Relaxed structures from a DFT study of an O vacancy holding one H in amorphous In-Zn oxide (In:Zn = 2:1)

They can include metastable forms and reference structures, such as a clean host or a free molecule. Learned potentials proposed many of the starting structures, and made any amorphous part.

A periodic cell (HIn48O95Zn24, charge +1), relaxed in HSE06:
168
Lattice="13.0218 0 0 0 13.0218 0 0 0 13.0218" pbc="T T T"
O 3.586 4.811 0.131
Zn 5.722 10.922 0.198
O 2.749 1.128 0.308
In 13.011 7.473 0.307
O 2.126 7.572 0.475
O 5.058 2.215 0.557
O 10.926 8.03 0.56
O 2.439 10.667 0.714
Zn 12.817 4.585 0.814
Zn 10.03 6.267 0.811
O 0.51 12.771 0.849
Zn 7.326 8.798 0.925
Zn 3.443 9.028 0.852
In 6.905 2.905 1.039
In 5.749 6.048 0.966
In 3.188 3.052 1.113
O 10.864 4.3 1.121
O 6.606 12.392 1.071
O 0.995 3.164 1.218
In 8.593 11.886 1.281
O 10.392 0.071 1.359
O 7.663 6.96 1.412
O 5.331 9.37 1.358
O 11.839 10.436 1.373
In 2.594 12.481 1.652
O 8.705 9.85 1.933
O 0.33 6.217 2.005
In 12.241 12.225 2.345
In 2.397 6.665 2.433
In 10.7 8.937 2.417
O 6.243 4.444 2.453
O 4.509 6.681 2.59
O 7.096 1.796 2.813
O 10.418 6.522 2.777
O 2.952 4.233 2.883
O 2.828 8.792 2.873
O 3.945 0.006 3.093
In 6.125 12.921 3.084
Zn 9.684 0.789 3.18
In 10.444 4.297 3.168
In 4.963 8.813 3.327
O 1.226 11.76 3.322
O 8.332 12.369 3.319
In 8.39 6.855 3.442
O 1.114 1.534 3.701
O 12.419 8.721 3.669
In 1.176 3.573 3.755
In 4.707 4.881 3.78
In 1.238 9.766 3.778
O 5.987 10.734 3.797
O 9.969 2.48 3.987
O 8.605 4.902 4.04
In 12.553 6.621 3.964
In 8.059 10.232 3.995
O 11.349 12.919 4.012
O 6.914 8.167 4.054
In 7.349 3.269 4.211
O 12.327 4.511 4.154
O 9.581 8.711 4.185
Zn 2.512 0.378 4.382
O 1.652 6.59 4.402
Zn 12.68 1.061 4.875
O 5.349 3.431 5.249
O 6.079 12.996 5.263
O 4.773 6.211 5.394
O 4.465 8.918 5.408
O 8.968 11.168 5.62
Zn 10.865 11.905 5.646
In 11.03 8.807 5.684
O 1.664 9.262 5.702
O 7.94 2.162 5.839
O 1.527 3.895 5.764
O 11.485 6.794 5.822
In 2.834 7.525 5.844
In 5.349 11.002 5.753
Zn 8.038 0.096 5.913
Zn 5.105 1.513 5.981
In 6.236 7.769 6.036
H 0.3 12.964 5.993
O 3.207 0.857 6.145
O 12.079 10.487 6.096
In 10.065 2.43 6.165
O 12.171 2.36 6.283
In 12.596 4.452 6.483
O 10.139 0.354 6.612
O 7.775 6.504 6.611
Zn 2.259 2.481 6.792
Zn 9.739 6.341 6.85
O 6.737 9.726 6.751
O 10.47 4.441 6.946
In 4.735 4.834 6.919
In 0.828 10.251 7.278
Zn 0.017 0.819 7.422
O 9.751 8.758 7.376
O 3.074 6.237 7.508
In 8.434 10.568 7.544
Zn 7.338 2.642 7.645
O 4.651 11.358 7.639
Zn 3.124 12.617 7.692
O 7.819 12.645 7.829
O 5.724 1.562 7.868
O 3.567 3.481 7.932
O 5.522 7.599 8.126
O 1.297 12.119 8.054
O 9.164 2.316 8.219
O 6.308 4.333 8.262
O 0.31 5.132 8.278
O 1.295 1.99 8.448
O 2.087 8.983 8.474
Zn 5.587 9.62 8.495
In 7.163 6.28 8.62
In 9.754 0.263 8.705
O 9.302 6.158 8.931
In 9.767 4.124 8.982
In 2.235 4.69 8.998
O 12.559 10.227 9.009
In 6.038 12.774 8.951
O 11.889 0.655 9.053
Zn 5.013 2.812 9.137
In 3.527 7.527 9.096
In 10.806 9.141 9.085
O 9.673 11.039 9.166
O 6.765 10.805 9.503
O 3.807 12.916 9.583
O 12.013 7.568 9.788
Zn 2.55 1.458 9.914
In 0.123 12.133 9.877
In 12.782 2.409 10.038
In 0.737 8.802 10.099
O 3.918 5.503 10.199
O 4.462 9.148 10.18
O 11.337 3.954 10.296
In 12.727 5.646 10.258
O 1.771 7.005 10.434
In 3.595 11.029 10.511
O 8.495 3.656 10.598
O 1.128 3.93 10.609
O 7.232 6.916 10.606
O 9.354 0.547 10.712
O 6.369 0.883 10.713
Zn 9.363 7.053 10.729
O 4.027 2.508 10.763
In 8.293 10.629 10.843
O 1.595 10.807 10.812
O 0.997 0.844 10.949
O 9.707 8.951 10.911
Zn 7.965 1.831 11.144
Zn 5.926 8.241 11.325
Zn 7.664 5.171 11.489
Zn 4.658 4.164 11.596
O 11.991 11.689 11.653
In 4.742 0.884 12.039
In 3 6.397 11.983
O 9.49 5.689 12.112
O 12.943 9.117 12.085
O 11.748 2.002 12.15
In 10.175 3.601 12.215
O 6.979 9.66 12.218
O 4.461 11.872 12.156
In 10.627 0.192 12.263
O 12.677 5.759 12.319
In 10.933 9.843 12.426
O 9.396 11.325 12.457
O 6.312 4.529 12.62
O 4.796 7.319 12.587
In 0.698 10.958 12.736
In 0.688 1.579 12.909
O 8.598 2.375 13

A periodic cell (HIn48O95Zn24, charge +1), relaxed in r2SCAN:
168
Lattice="13.0218 0 0 0 13.0218 0 0 0 13.0218" pbc="T T T"
O 2.794 1.119 0.099
Zn 5.702 10.873 0.059
O 3.685 4.684 0.186
In 0.064 7.529 0.332
O 2.217 7.583 0.493
O 5.17 1.953 0.593
O 10.994 8.079 0.617
Zn 12.856 4.62 0.79
Zn 10.152 6.287 0.818
O 2.527 10.881 0.778
Zn 7.307 8.711 0.897
Zn 3.349 9.171 0.927
O 6.696 12.304 0.916
In 6.99 2.755 0.972
In 5.73 5.887 0.99
O 0.56 12.899 0.965
O 10.891 4.307 1.125
O 1.007 3.195 1.247
In 3.334 2.893 1.278
O 5.303 9.352 1.271
In 8.652 11.758 1.291
O 10.331 0.123 1.406
O 7.616 6.878 1.434
O 11.886 10.555 1.471
In 2.673 12.746 1.765
O 0.334 6.241 1.988
O 8.697 9.734 1.951
O 6.112 4.214 2.469
In 2.413 6.62 2.464
In 10.755 9.029 2.466
H 4.388 12.414 2.487
In 12.261 12.421 2.459
O 4.567 6.662 2.628
O 7.426 1.684 2.769
O 2.832 4.447 2.847
O 10.45 6.494 2.812
O 2.821 8.804 2.891
In 6.173 12.789 2.928
O 2.956 1.557 2.958
Zn 9.408 0.829 3.111
In 10.47 4.243 3.174
In 4.994 8.74 3.265
O 8.232 12.235 3.317
In 8.428 6.801 3.428
O 1.337 11.821 3.479
O 0.37 1.361 3.577
In 1.19 3.293 3.551
O 12.45 8.716 3.748
In 4.603 4.827 3.819
O 5.969 10.634 3.794
In 12.557 6.572 3.939
In 1.267 9.785 3.869
O 8.586 4.785 3.96
In 8.049 10.145 4.04
O 10.196 2.362 4.065
O 12.354 4.452 4.126
O 6.955 8.109 4.064
O 11.062 12.74 4.058
In 7.234 3.222 4.176
O 9.632 8.721 4.243
Zn 1.95 0.511 4.396
O 1.622 6.668 4.437
Zn 11.884 1.412 4.647
O 5.863 12.974 5.098
O 5.315 3.369 5.245
O 4.759 6.15 5.441
O 4.472 8.846 5.38
O 1.542 3.77 5.583
In 11.129 8.755 5.707
In 5.238 10.905 5.727
O 8.844 11.271 5.659
Zn 10.761 11.818 5.715
Zn 7.762 0.014 5.795
Zn 4.857 1.479 5.83
O 7.953 2.026 5.754
O 1.709 9.284 5.822
O 11.523 6.714 5.854
In 2.854 7.495 5.859
O 2.969 0.821 6.023
In 6.255 7.692 6.025
O 12.099 10.495 6.124
O 12.194 2.336 6.331
In 9.998 2.383 6.299
In 12.648 4.454 6.398
O 7.825 6.425 6.574
O 6.702 9.682 6.743
O 10.592 0.334 6.844
Zn 2.144 2.476 6.807
Zn 9.776 6.318 6.839
O 10.466 4.389 6.941
In 4.727 4.789 6.983
In 0.828 10.323 7.338
O 9.769 8.777 7.357
Zn 12.723 0.877 7.5
Zn 7.246 2.516 7.565
O 3.031 6.246 7.565
In 8.396 10.561 7.576
O 4.57 11.365 7.615
Zn 2.989 12.668 7.601
O 5.6 1.482 7.674
O 7.813 12.705 7.746
O 1.028 12.357 7.834
O 3.556 3.398 7.927
O 5.559 7.483 8.103
O 9.06 2.285 8.251
O 6.338 4.237 8.254
O 0.322 5.081 8.251
O 1.203 2.087 8.475
Zn 5.689 9.489 8.519
In 7.213 6.191 8.606
O 2.294 9.332 8.694
In 9.711 0.224 8.767
In 5.971 12.736 8.84
O 9.367 6.19 8.918
In 9.755 4.125 8.975
In 2.239 4.602 9.027
In 10.84 9.155 9.077
O 12.587 10.297 9.066
Zn 5.052 2.623 9.161
In 3.561 7.496 9.158
O 9.704 11.043 9.154
O 11.772 0.757 9.274
O 6.864 10.787 9.386
O 3.668 12.939 9.439
O 12.143 7.651 9.746
Zn 2.493 1.469 9.871
In 0.063 12.225 9.932
In 12.762 2.5 10.095
O 3.912 5.45 10.209
In 12.753 5.717 10.246
In 0.806 8.919 10.2
O 4.597 9.07 10.17
In 3.536 10.927 10.221
O 11.326 4.048 10.304
O 6.238 1.136 10.434
O 1.832 7.094 10.491
O 8.513 3.681 10.61
O 7.28 6.878 10.586
O 3.932 2.513 10.738
O 1.112 4.033 10.702
Zn 9.358 7.08 10.744
O 9.129 0.358 10.755
O 0.972 0.907 10.948
O 9.779 8.957 10.92
In 8.333 10.667 10.851
O 1.581 10.972 10.859
Zn 7.919 1.854 11.05
Zn 5.981 8.177 11.351
Zn 7.662 5.185 11.532
Zn 4.678 4.091 11.582
O 11.994 11.788 11.744
O 4.678 11.779 11.755
In 4.666 0.824 11.932
In 3.043 6.313 12.034
O 11.727 2.048 12.16
In 10.19 3.648 12.212
O 9.486 5.735 12.15
O 0.022 9.222 12.176
O 7.049 9.6 12.187
In 10.524 0.282 12.304
O 12.622 5.834 12.33
O 4.917 7.126 12.529
In 11.013 9.886 12.459
O 9.455 11.29 12.478
O 6.365 4.37 12.617
In 0.752 11.125 12.824
In 0.714 1.644 12.904
O 8.693 2.255 12.907

A periodic cell (HIn48O95Zn24, charge +1), relaxed in HSE06:
168
Lattice="13.0218 0 0 0 13.0218 0 0 0 13.0218" pbc="T T T"
O 2.801 1.125 0.08
Zn 5.74 10.894 0.142
O 3.647 4.682 0.206
In 0.076 7.52 0.329
O 2.202 7.56 0.519
O 5.164 2.014 0.589
O 11.02 8.067 0.61
O 2.518 10.848 0.718
Zn 12.875 4.609 0.808
Zn 10.22 6.262 0.801
Zn 7.294 8.717 0.9
Zn 3.356 9.144 0.936
O 6.765 12.324 0.931
O 0.563 12.866 0.929
In 6.968 2.812 1.002
In 5.681 5.907 0.98
O 10.908 4.295 1.142
In 3.307 2.872 1.31
O 1.027 3.18 1.251
O 5.303 9.35 1.304
In 8.703 11.753 1.275
O 10.357 0.116 1.367
O 7.548 6.882 1.43
O 11.835 10.537 1.448
In 2.725 12.7 1.7
O 8.701 9.736 1.931
O 0.328 6.246 2.018
H 4.461 12.288 2.397
In 12.279 12.364 2.419
O 6.118 4.249 2.485
In 2.401 6.635 2.493
In 10.751 8.998 2.454
O 4.54 6.663 2.63
O 7.416 1.706 2.775
O 10.406 6.506 2.802
O 3.108 1.422 2.898
O 2.837 4.427 2.89
O 2.828 8.812 2.893
In 6.21 12.8 2.923
Zn 9.436 0.851 3.075
In 10.464 4.27 3.184
In 5.001 8.733 3.286
O 8.277 12.246 3.296
In 8.382 6.782 3.382
O 1.322 11.828 3.419
O 0.479 1.477 3.608
In 1.148 3.42 3.614
O 12.457 8.727 3.72
In 4.617 4.846 3.826
In 1.267 9.806 3.832
O 6.003 10.626 3.802
O 8.577 4.786 3.955
In 12.564 6.611 3.976
In 8.067 10.163 4.019
O 11.139 12.767 4.027
O 10.221 2.377 4.052
O 6.959 8.095 4.079
In 7.231 3.225 4.185
O 12.33 4.504 4.159
O 9.633 8.755 4.221
Zn 2.03 0.542 4.333
O 1.627 6.687 4.462
Zn 11.932 1.451 4.585
O 5.885 12.976 5.078
O 5.321 3.374 5.239
O 4.778 6.155 5.441
O 4.482 8.848 5.384
O 1.513 3.809 5.641
O 7.977 2.044 5.75
In 11.067 8.772 5.714
In 5.27 10.908 5.714
O 8.845 11.274 5.654
Zn 10.764 11.845 5.68
Zn 7.77 0.026 5.807
Zn 4.866 1.468 5.833
O 11.483 6.755 5.85
O 1.734 9.35 5.764
In 2.833 7.547 5.892
O 2.979 0.824 6.032
In 6.252 7.705 6.045
O 12.066 10.48 6.123
O 12.193 2.318 6.32
In 10.019 2.367 6.298
In 12.636 4.432 6.45
O 7.802 6.441 6.608
Zn 2.146 2.467 6.812
Zn 9.756 6.292 6.85
O 6.705 9.692 6.755
O 10.577 0.329 6.851
O 10.483 4.375 6.956
In 4.705 4.803 6.973
In 0.791 10.276 7.313
O 9.75 8.807 7.382
Zn 12.728 0.865 7.502
O 3.047 6.242 7.545
Zn 7.257 2.544 7.554
In 8.39 10.574 7.571
O 4.585 11.378 7.574
Zn 2.989 12.626 7.605
O 5.619 1.491 7.681
O 1.034 12.301 7.829
O 7.816 12.7 7.756
O 3.541 3.418 7.924
O 5.538 7.523 8.132
O 9.071 2.291 8.238
O 6.312 4.258 8.242
O 0.325 5.1 8.271
O 1.201 2.05 8.479
O 2.126 9.09 8.546
Zn 5.624 9.548 8.503
In 7.182 6.206 8.618
In 9.712 0.226 8.774
In 5.98 12.755 8.841
O 9.335 6.155 8.919
In 9.755 4.109 8.991
In 2.233 4.61 9.031
Zn 5.046 2.66 9.131
In 3.512 7.496 9.15
In 10.82 9.156 9.091
O 12.562 10.277 9.059
O 9.656 11.04 9.177
O 11.789 0.728 9.27
O 6.813 10.814 9.423
O 3.694 12.907 9.46
O 12.085 7.619 9.778
Zn 2.496 1.452 9.888
In 0.084 12.197 9.895
In 12.765 2.466 10.108
O 3.881 5.459 10.215
In 0.772 8.867 10.161
O 4.503 9.121 10.155
O 11.329 4.016 10.309
In 12.745 5.693 10.263
In 3.595 11.004 10.412
O 6.262 1.115 10.456
O 1.806 7.069 10.522
O 8.512 3.684 10.612
O 7.263 6.874 10.59
O 3.952 2.514 10.716
O 1.103 4.001 10.681
Zn 9.358 7.052 10.735
O 9.215 0.45 10.762
O 1.6 10.91 10.796
O 9.764 8.939 10.925
In 8.306 10.606 10.853
O 0.973 0.869 10.954
Zn 7.93 1.861 11.087
Zn 5.935 8.173 11.33
Zn 7.668 5.179 11.549
Zn 4.642 4.096 11.609
O 12.017 11.751 11.71
In 4.707 0.887 11.946
O 4.672 11.853 11.911
In 3.016 6.304 12.046
O 11.747 2.038 12.173
In 10.191 3.63 12.225
O 9.5 5.715 12.154
O 0.021 9.205 12.16
O 7.007 9.592 12.183
In 10.591 0.243 12.276
O 12.644 5.821 12.344
In 11.014 9.864 12.449
O 9.46 11.277 12.439
O 4.862 7.154 12.531
O 6.335 4.412 12.625
In 0.76 11.105 12.767
In 0.729 1.629 12.912
O 8.656 2.337 12.946

A periodic cell (HIn48O95Zn24, charge +1), relaxed in r2SCAN:
168
Lattice="13.0218 0 0 0 13.0218 0 0 0 13.0218" pbc="T T T"
O 3.639 4.797 0.099
Zn 5.675 10.836 0.102
O 2.726 1.13 0.306
In 12.971 7.49 0.337
O 2.158 7.589 0.425
O 5.112 2.051 0.62
O 10.853 8.003 0.609
Zn 12.797 4.607 0.778
O 2.395 10.75 0.767
Zn 9.754 6.332 0.921
Zn 7.339 8.684 0.935
Zn 3.339 9.111 0.894
In 6.976 2.803 0.981
In 5.832 5.934 0.996
O 6.52 12.342 1.015
O 0.459 12.831 1.003
In 3.253 3.037 1.071
O 10.833 4.372 1.125
O 0.987 3.216 1.271
O 5.276 9.306 1.267
In 8.513 11.809 1.304
O 10.292 0.06 1.434
O 11.825 10.413 1.428
O 7.768 6.867 1.515
In 2.546 12.546 1.732
O 0.338 6.213 1.981
O 8.671 9.783 1.965
O 6.186 4.28 2.449
In 2.425 6.63 2.378
In 12.132 12.206 2.422
In 10.659 8.893 2.484
O 4.547 6.639 2.576
O 7.423 1.702 2.751
O 2.968 4.235 2.83
O 10.427 6.521 2.934
O 2.782 8.778 2.87
In 6.044 12.881 3.02
Zn 9.43 0.847 3.138
O 3.886 0.118 3.154
In 10.495 4.233 3.158
In 4.971 8.752 3.247
O 8.224 12.29 3.341
O 1.241 11.766 3.482
O 0.967 1.502 3.677
In 1.211 3.549 3.696
O 12.408 8.715 3.737
O 5.93 10.715 3.731
In 4.679 4.832 3.818
In 8.469 6.771 3.849
In 12.561 6.599 3.94
In 1.24 9.744 3.899
O 10.428 2.304 3.989
O 8.642 4.688 3.974
O 6.923 8.164 4.031
In 8.017 10.193 4.039
O 11.245 12.806 4.105
In 7.255 3.188 4.197
O 12.365 4.486 4.157
O 9.595 8.753 4.305
Zn 2.308 0.302 4.429
O 1.659 6.582 4.356
Zn 12.248 1.421 4.46
O 5.386 3.366 5.23
O 5.947 13.011 5.184
O 4.45 8.895 5.289
O 4.721 6.18 5.382
O 8.097 1.986 5.712
O 1.611 3.947 5.708
In 11.115 8.773 5.745
In 5.216 10.955 5.67
O 8.895 11.279 5.662
Zn 10.811 11.831 5.713
Zn 7.832 0 5.801
In 2.866 7.479 5.792
Zn 4.943 1.515 5.922
O 11.603 6.746 5.887
O 1.654 9.212 5.851
In 6.24 7.739 6.014
O 3.058 0.898 6.114
O 12.136 10.493 6.098
In 10.161 2.291 6.212
O 12.347 2.291 6.223
O 8.035 6.53 6.188
In 12.681 4.463 6.443
O 6.673 9.704 6.724
Zn 2.217 2.548 6.831
Zn 9.888 6.239 6.771
O 10.716 0.299 6.888
O 10.55 4.321 6.899
In 4.8 5.014 7.111
O 9.753 8.833 7.38
In 0.817 10.346 7.358
Zn 12.785 0.879 7.494
Zn 7.361 2.484 7.527
O 4.604 11.53 7.537
O 2.944 6.313 7.554
H 4.26 8.857 7.64
In 8.361 10.567 7.576
Zn 2.992 12.714 7.68
O 5.677 1.524 7.758
O 7.851 12.711 7.769
O 3.634 3.519 7.929
O 5.645 6.911 7.883
O 1.05 12.371 7.859
O 9.181 2.244 8.182
O 6.491 4.165 8.205
O 0.298 5.075 8.297
Zn 5.403 9.749 8.413
O 1.294 2.097 8.504
In 7.391 6.093 8.507
In 9.764 0.218 8.775
O 9.454 6.129 8.824
O 2.201 9.498 8.804
In 9.841 4.044 8.949
In 5.995 12.774 8.868
In 2.261 4.693 9.015
In 3.519 7.679 9.024
Zn 5.07 2.738 9.13
In 10.799 9.2 9.104
O 12.529 10.346 9.076
O 9.63 11.053 9.199
O 11.833 0.808 9.289
O 6.762 10.773 9.374
O 3.688 12.9 9.535
O 12.065 7.651 9.758
Zn 2.545 1.486 9.93
In 0.051 12.254 9.977
In 12.842 2.526 10.12
O 3.954 5.503 10.17
In 12.763 5.731 10.25
In 0.719 8.931 10.218
O 11.356 4.033 10.332
O 4.553 9.075 10.272
O 1.824 7.129 10.396
In 3.46 10.93 10.38
O 7.336 6.88 10.484
O 6.303 0.973 10.585
O 8.53 3.668 10.559
O 9.193 0.437 10.744
O 1.173 4.062 10.699
Zn 9.396 7.052 10.72
O 4.029 2.505 10.765
In 8.245 10.649 10.843
O 9.698 8.95 10.919
O 1.488 10.991 10.949
O 1.009 0.932 11.02
Zn 7.928 1.866 11.057
Zn 6.021 8.155 11.278
Zn 7.645 5.175 11.441
Zn 4.695 4.184 11.527
O 11.901 11.771 11.758
In 3.091 6.439 11.937
In 4.717 0.819 12.007
O 4.507 11.785 11.967
O 9.443 5.725 12.132
O 11.71 2.052 12.224
In 10.185 3.675 12.216
O 12.896 9.164 12.162
O 7.02 9.59 12.226
In 10.489 0.288 12.335
O 12.631 5.8 12.308
O 4.993 7.136 12.529
In 10.861 9.852 12.486
O 9.332 11.32 12.49
O 6.37 4.404 12.593
O 8.678 2.282 12.919
In 0.597 11.034 12.853
In 0.639 1.607 12.989

A periodic cell (HIn48O95Zn24, charge +1), relaxed in HSE06:
168
Lattice="13.0218 0 0 0 13.0218 0 0 0 13.0218" pbc="T T T"
O 3.523 4.747 0.055
Zn 5.741 10.892 0.212
O 2.811 1.129 0.295
In 12.934 7.442 0.334
O 2.069 7.559 0.453
O 5.15 2.136 0.63
O 10.864 8.028 0.604
O 2.479 10.641 0.61
Zn 3.469 8.973 0.796
Zn 12.927 4.593 0.874
Zn 9.791 6.357 0.937
O 0.555 12.754 0.904
In 6.967 2.951 1.04
In 5.758 6.035 1.019
Zn 7.362 8.731 0.974
O 6.618 12.399 1.035
In 3.276 3.028 1.129
O 10.98 4.319 1.222
O 1.055 3.141 1.285
O 5.367 9.336 1.337
In 8.601 11.862 1.266
O 10.354 0.117 1.355
O 7.75 6.875 1.446
O 11.834 10.46 1.371
In 2.68 12.431 1.581
O 8.73 9.84 1.9
O 0.343 6.214 2.03
In 2.398 6.707 2.43
In 12.255 12.224 2.382
O 6.148 4.364 2.454
In 10.723 8.948 2.463
O 4.503 6.658 2.599
O 7.428 1.744 2.72
O 2.85 8.82 2.822
O 2.971 4.205 2.88
O 10.42 6.538 2.904
In 6.108 12.904 3.023
O 3.923 0.066 3.054
Zn 9.526 0.836 3.141
In 10.53 4.235 3.214
In 4.996 8.775 3.292
O 1.283 11.748 3.342
O 8.298 12.318 3.304
O 12.478 8.712 3.645
O 0.959 1.506 3.717
In 1.222 3.537 3.749
In 8.46 6.765 3.74
O 5.971 10.755 3.746
O 8.615 4.641 3.773
In 4.671 4.849 3.84
In 1.279 9.747 3.815
O 10.452 2.302 4.043
In 12.578 6.632 3.99
O 6.952 8.221 3.982
In 8.044 10.229 3.982
O 11.299 12.777 4.045
In 7.259 3.184 4.201
O 12.385 4.515 4.199
O 9.646 8.865 4.228
Zn 2.362 0.293 4.319
O 1.678 6.677 4.406
Zn 12.248 1.407 4.503
O 5.381 3.32 5.159
O 5.966 13.017 5.167
O 4.53 8.891 5.329
O 4.757 6.208 5.373
O 8.103 2.003 5.724
O 1.568 3.934 5.747
In 5.278 10.933 5.683
O 8.846 11.294 5.665
Zn 10.778 11.838 5.673
Zn 7.824 0.018 5.835
O 8.178 6.59 5.826
In 2.901 7.585 5.831
In 10.993 8.753 5.771
O 1.762 9.367 5.754
Zn 4.925 1.495 5.901
O 11.549 6.772 5.879
In 6.397 7.696 6.039
O 3.042 0.854 6.081
O 12.058 10.444 6.072
In 10.154 2.28 6.258
O 12.325 2.272 6.272
In 12.654 4.44 6.472
Zn 2.212 2.507 6.824
Zn 9.778 6.199 6.793
O 6.678 9.679 6.783
O 10.671 0.28 6.895
O 10.538 4.316 6.938
In 4.757 5.091 7.101
In 0.731 10.277 7.291
O 9.693 8.891 7.418
Zn 12.808 0.84 7.506
Zn 7.326 2.432 7.531
O 2.971 6.345 7.546
O 4.608 11.495 7.518
In 8.334 10.606 7.591
H 4.291 8.719 7.718
Zn 2.997 12.639 7.663
O 5.628 1.459 7.756
O 1.056 12.279 7.849
O 7.839 12.728 7.813
O 3.562 3.576 7.892
O 5.852 6.81 7.872
O 6.322 4.062 8.108
O 9.159 2.258 8.206
O 0.265 5.1 8.306
Zn 5.36 9.746 8.427
O 1.303 2.014 8.499
O 1.906 9.133 8.586
In 9.758 0.236 8.81
O 9.261 6.121 8.803
In 5.977 12.769 8.906
Zn 5 2.773 9.024
In 9.781 4.07 8.971
In 2.225 4.733 8.995
In 7.172 5.754 9.014
In 3.397 7.696 9.077
In 10.73 9.211 9.131
O 12.46 10.313 9.062
O 11.868 0.738 9.286
O 9.557 11.089 9.259
O 6.687 10.785 9.427
O 3.721 12.837 9.564
O 11.905 7.574 9.815
Zn 2.578 1.451 9.932
In 0.106 12.187 9.926
In 12.846 2.452 10.116
O 8.063 3.943 10.215
O 3.924 5.561 10.176
In 0.608 8.838 10.161
O 11.289 3.951 10.349
In 12.717 5.68 10.272
O 4.412 9.13 10.331
O 1.71 7.036 10.428
O 6.414 0.903 10.643
O 1.137 4.011 10.642
In 3.534 11.019 10.646
O 4.088 2.496 10.717
Zn 9.369 7.025 10.698
O 9.382 0.805 10.758
O 7.28 6.875 10.763
O 9.653 8.94 10.941
In 8.184 10.567 10.856
O 1.518 10.864 10.852
O 1.047 0.864 11.003
Zn 7.933 2.067 10.982
Zn 5.897 8.169 11.374
Zn 4.642 4.195 11.53
O 11.956 11.714 11.707
Zn 7.78 5.119 11.764
In 4.836 0.912 12.029
In 2.958 6.385 11.967
O 9.591 5.675 12.138
O 12.863 9.109 12.127
O 11.829 2.027 12.243
O 6.963 9.609 12.245
O 4.515 11.911 12.183
In 10.62 0.24 12.261
In 10.431 3.68 12.35
O 12.652 5.715 12.34
O 9.342 11.374 12.402
In 10.854 9.861 12.466
O 6.25 4.532 12.651
O 4.742 7.296 12.659
O 8.591 2.743 12.785
In 0.635 10.936 12.796
In 0.75 1.562 12.972
